Relaxed crystal structures

NaH (Fm-3m), relaxed in r2SCANh:
{"group": "Fm-3m", "cell": {"a": 4.795}, "sites": [["Na", "4a", 0, 0, 0], ["H", "4b", 0.5, 0.5, 0.5]]}
